Relaxed structures: Fm-3m MgSe(100) on C2/m AlNbO4(001)

3 cells of MgSe(100) on 2 of AlNbO4(001), with [011] along [010]; the film is strained by +4.7% and −2.6% in the plane and −0.5% along its normal. The learned potential PET-MAD placed the film on the substrate, for up to three pairs of terminations. DFT then relaxed up to 6 Å on each side of the interface, with the rest of the substrate held and the rest of the film rigid, and the same atoms of each slab alone.

The interface (12 Al, 21 Mg, 12 Nb, 48 O and 21 Se atoms), relaxed in r2SCAN+rVV10:
114
Lattice="3.7549 0 0 0 12.1071 0 0 0 50.4" pbc="T T F"
O 1.876 2.042 7.264
O 3.754 8.096 7.264
O 0 4.274 7.398
O 1.877 10.327 7.398
O 1.878 5.829 7.521
O 0 11.882 7.521
Al 1.878 3.841 7.645
Al 0.001 9.894 7.645
Nb 1.877 0.303 7.912
Nb 3.754 6.357 7.912
O 1.876 3.739 9.435
O 3.754 9.792 9.435
O 1.876 0.436 9.7
O 3.754 6.489 9.7
Nb 1.875 3.883 11.218
Nb 3.752 9.937 11.218
O 3.753 4.408 11.416
O 1.876 10.462 11.416
Al 1.877 0.291 11.551
Al 0 6.345 11.551
O 1.876 2.115 11.806
O 1.878 6.001 11.774
O 3.754 8.168 11.806
O 0.001 12.054 11.774
O 1.877 0.173 13.531
O 1.877 4.049 13.5
O 0 6.227 13.531
O 0 10.102 13.5
Al 1.877 5.876 13.742
Al 0 11.929 13.742
O 0 1.758 13.91
O 1.877 7.811 13.91
Nb 1.877 2.283 14.116
Nb 0 8.337 14.116
O 1.877 5.721 15.568
O 0 11.775 15.568
O 1.877 2.424 15.904
O 0 8.478 15.904
Nb 1.877 5.863 17.356
Nb 0 11.916 17.356
O 1.877 0.335 17.562
O 0 6.388 17.562
Al 1.877 2.27 17.73
Al 0 8.323 17.73
O 0 1.919 17.941
O 1.877 7.973 17.941
O 1.877 4.097 17.972
O 0 10.15 17.972
O 0 12.095 19.648
O 1.878 2.137 19.726
O 1.877 6.03 19.666
O 3.754 8.203 19.685
Al 1.877 7.867 19.898
Al 0.001 1.786 19.969
O 1.878 9.806 20.028
O 0 3.709 20.09
Nb 0 10.323 20.242
Nb 1.877 4.253 20.259
O 1.878 7.785 21.721
O 0 1.575 21.859
O 1.878 4.343 22.043
O 0 10.545 22.009
Nb 1.878 7.881 23.506
Nb 0.001 1.747 23.647
O 1.878 2.343 23.733
O 1.878 9.96 23.811
Al 0.001 10.336 23.793
Al 1.878 4.288 23.851
O 1.878 6.092 23.937
O 0 8.367 24.024
O 0 3.842 24.316
O 0.002 0.002 24.413
Mg 0.005 12.018 26.738
Se 1.882 1.93 26.777
Mg 0.003 3.962 26.777
Se 1.883 9.945 26.845
Se 1.882 5.964 26.889
Mg 0.004 7.957 27.045
Mg 1.883 1.906 29.508
Se 0.005 3.903 29.524
Mg 1.883 10.009 29.533
Se 0.005 12.01 29.498
Mg 1.883 5.903 29.556
Se 0.005 7.961 29.614
Se 1.883 1.909 32.257
Mg 0.006 3.927 32.257
Se 1.883 5.945 32.257
Mg 0.006 7.963 32.257
Se 1.883 9.981 32.257
Mg 0.006 11.998 32.257
Mg 1.883 1.909 34.969
Se 0.006 3.927 34.969
Mg 1.883 5.945 34.969
Se 0.006 7.963 34.969
Mg 1.883 9.981 34.969
Se 0.006 11.998 34.969
Se 1.883 1.909 37.681
Mg 0.006 3.927 37.681
Se 1.883 5.945 37.681
Mg 0.006 7.963 37.681
Se 1.883 9.981 37.681
Mg 0.006 11.998 37.681
Se 0.005 3.924 40.353
Se 0.005 7.96 40.353
Se 0.005 11.996 40.353
Mg 1.886 1.912 40.453
Mg 1.886 5.947 40.453
Mg 1.886 9.983 40.453
Mg 0.005 3.924 42.968
Mg 0.005 7.959 42.968
Mg 0.005 11.995 42.968
Se 1.884 1.901 43.173
Se 1.884 5.936 43.173
Se 1.884 9.972 43.173

The strained slab of Fm-3m MgSe(100) alone (21 Mg and 21 Se atoms), relaxed in r2SCAN+rVV10:
42
Lattice="3.7549 0 0 0 12.1071 0 0 0 30.24" pbc="T T F"
Se 1.885 1.919 6.895
Se 1.885 5.955 6.895
Se 1.885 9.991 6.895
Mg 0.007 3.938 7.123
Mg 0.007 7.974 7.123
Mg 0.007 12.01 7.123
Mg 1.886 1.921 9.635
Mg 1.886 5.956 9.635
Mg 1.886 9.992 9.635
Se 0.008 3.938 9.726
Se 0.008 7.974 9.726
Se 0.008 12.009 9.726
Se 1.886 1.922 12.408
Mg 0.009 3.939 12.408
Se 1.886 5.957 12.408
Mg 0.009 7.975 12.408
Se 1.886 9.993 12.408
Mg 0.009 12.011 12.408
Mg 1.886 1.922 15.12
Se 0.009 3.939 15.12
Mg 1.886 5.957 15.12
Se 0.009 7.975 15.12
Mg 1.886 9.993 15.12
Se 0.009 12.011 15.12
Se 1.886 1.922 17.832
Mg 0.009 3.939 17.832
Se 1.886 5.957 17.832
Mg 0.009 7.975 17.832
Se 1.886 9.993 17.832
Mg 0.009 12.011 17.832
Se 0.008 3.937 20.503
Se 0.008 7.972 20.503
Se 0.008 12.008 20.503
Mg 1.889 1.924 20.603
Mg 1.889 5.96 20.603
Mg 1.889 9.995 20.603
Mg 0.008 3.936 23.118
Mg 0.008 7.972 23.118
Mg 0.008 12.008 23.118
Se 1.887 1.913 23.324
Se 1.887 5.949 23.324
Se 1.887 9.985 23.324
